Relaxed crystal structures

YRuGaSb3 (P4/nmm), relaxed in r2SCAN+rVV10:
{"group": "P4/nmm", "origin": 2, "cell": {"a": 4.322, "c": 15.037}, "sites": [["Y", "2c", 0.25, 0.25, 0.3326], ["Ru", "2a", 0.75, 0.25, 0], ["Ga", "2c", 0.25, 0.25, 0.1212], ["Sb", "2b", 0.75, 0.25, 0.5], ["Sb", "2c", 0.25, 0.25, 0.7173], ["Sb", "2c", 0.25, 0.25, 0.9017]]}

YRuGaSb3 (Cmce), relaxed in r2SCAN+rVV10:
{"group": "Cmce", "cell": {"a": 28.769, "b": 6.188, "c": 6.178}, "sites": [["Ru", "8d", 0.0497, 0, 0], ["Ga", "8f", 0, 0.2435, 0.2562], ["Sb", "16g", 0.0976, 0.3382, 0.1616], ["Y", "8d", 0.176, 0, 0], ["Sb", "8d", 0.289, 0, 0]]}

RuGaSb2 (Cmce), no spin, relaxed in r2SCAN+rVV10:
{"group": "Cmce", "cell": {"a": 17.493, "b": 6.23, "c": 6.229}, "sites": [["Ru", "8d", 0.0797, 0, 0], ["Ga", "8f", 0, 0.2465, 0.2534], ["Sb", "16g", 0.1624, 0.3334, 0.1697]]}

YRuGaSb3 (R3m), relaxed in r2SCAN+rVV10:
{"group": "R3m", "cell": {"a": 4.295, "c": 27.306}, "sites": [["Ru", "3a", 0, 0, 0], ["Sb", "3a", 0, 0, 0.1013], ["Sb", "3a", 0, 0, 0.9028], ["Y", "3a", 0, 0, 0.5003], ["Sb", "3a", 0, 0, 0.3621], ["Ga", "3a", 0, 0, 0.6277]]}

YRuGaSb3 (P1), no spin, relaxed in r2SCAN+rVV10:
{"group": "P1", "cell": {"a": 7.249, "b": 4.613, "c": 9.155, "alpha": 92.22, "beta": 104.99, "gamma": 92.9}, "sites": [["Ru", "1a", 0.06, 0.03, -0.03], ["Ru", "1a", 0.5387, 0.3695, -0.0172], ["Sb", "1a", 0.1942, -0.0944, 0.2686], ["Sb", "1a", 0.6913, 0.3612, 0.2832], ["Sb", "1a", 1.0226, -0.1265, 0.6778], ["Sb", "1a", 0.5215, 0.4366, 0.6874], ["Y", "1a", 0.6049, -0.1208, 0.4749], ["Y", "1a", 0.1034, 0.4008, 0.4623], ["Sb", "1a", 0.4214, 0.8716, 0.0457], ["Sb", "1a", 0.9181, 0.5062, 0.0384], ["Ga", "1a", 0.7023, -0.0236, 0.8506], ["Ga", "1a", 0.1979, 0.3996, 0.8236]]}

YRuGaSb3 (I4/mmm), relaxed in r2SCAN+rVV10:
{"group": "I4/mmm", "cell": {"a": 4.279, "c": 29.995}, "sites": [["Ru", "4c", 0, 0.5, 0], ["Ga", "4e", 0, 0, 0.0487], ["Sb", "4e", 0, 0, 0.1356], ["Sb", "4e", 0, 0, 0.443], ["Y", "4e", 0, 0, 0.3342], ["Sb", "4d", 0, 0.5, 0.25]]}

YRuGaSb3 (P4/nmm), relaxed in r2SCAN+rVV10:
{"group": "P4/nmm", "origin": 2, "cell": {"a": 3.989, "c": 16.545}, "sites": [["Y", "2c", 0.25, 0.25, 0.3477], ["Ru", "2c", 0.25, 0.25, 0.8951], ["Ga", "2a", 0.75, 0.25, 0], ["Sb", "2b", 0.75, 0.25, 0.5], ["Sb", "2c", 0.25, 0.25, 0.1547], ["Sb", "2c", 0.25, 0.25, 0.7306]]}

YRuGaSb3 (P4mm), relaxed in r2SCAN+rVV10:
{"group": "P4mm", "cell": {"a": 4.288, "c": 29.928}, "sites": [["Ga", "1a", 0, 0, 0], ["Ga", "1b", 0.5, 0.5, 0], ["Ru", "2c", 0.5, 0, 0.0504], ["Ru", "2c", 0.5, 0, 0.9492], ["Ga", "1a", 0, 0, 0.0981], ["Ga", "1a", 0, 0, 0.902], ["Sb", "1b", 0.5, 0.5, 0.1064], ["Sb", "1b", 0.5, 0.5, 0.8939], ["Sb", "1a", 0, 0, 0.1859], ["Sb", "1a", 0, 0, 0.8132], ["Y", "1b", 0.5, 0.5, 0.2157], ["Y", "1b", 0.5, 0.5, 0.7858], ["Sb", "2c", 0.5, 0, 0.2999], ["Y", "1a", 0, 0, 0.3851], ["Sb", "1b", 0.5, 0.5, 0.4114], ["Sb", "1a", 0, 0, 0.4969], ["Y", "1b", 0.5, 0.5, 0.5127], ["Sb", "2c", 0.5, 0, 0.6005], ["Sb", "2c", 0.5, 0, 0.7016]]}

YRuGaSb3 (P4/nmm), no spin, relaxed in r2SCAN+rVV10:
{"group": "P4/nmm", "origin": 2, "cell": {"a": 4.305, "c": 30.214}, "sites": [["Y", "2c", 0.25, 0.25, 0.0404], ["Sb", "2c", 0.25, 0.25, 0.9386], ["Sb", "2c", 0.25, 0.25, 0.1442], ["Ga", "2c", 0.25, 0.25, 0.8474], ["Ru", "4f", 0.75, 0.25, 0.1993], ["Ga", "2c", 0.25, 0.25, 0.7512], ["Sb", "2c", 0.25, 0.25, 0.256], ["Sb", "2c", 0.25, 0.25, 0.6643], ["Y", "2c", 0.25, 0.25, 0.3631], ["Sb", "4f", 0.75, 0.25, 0.4478]]}
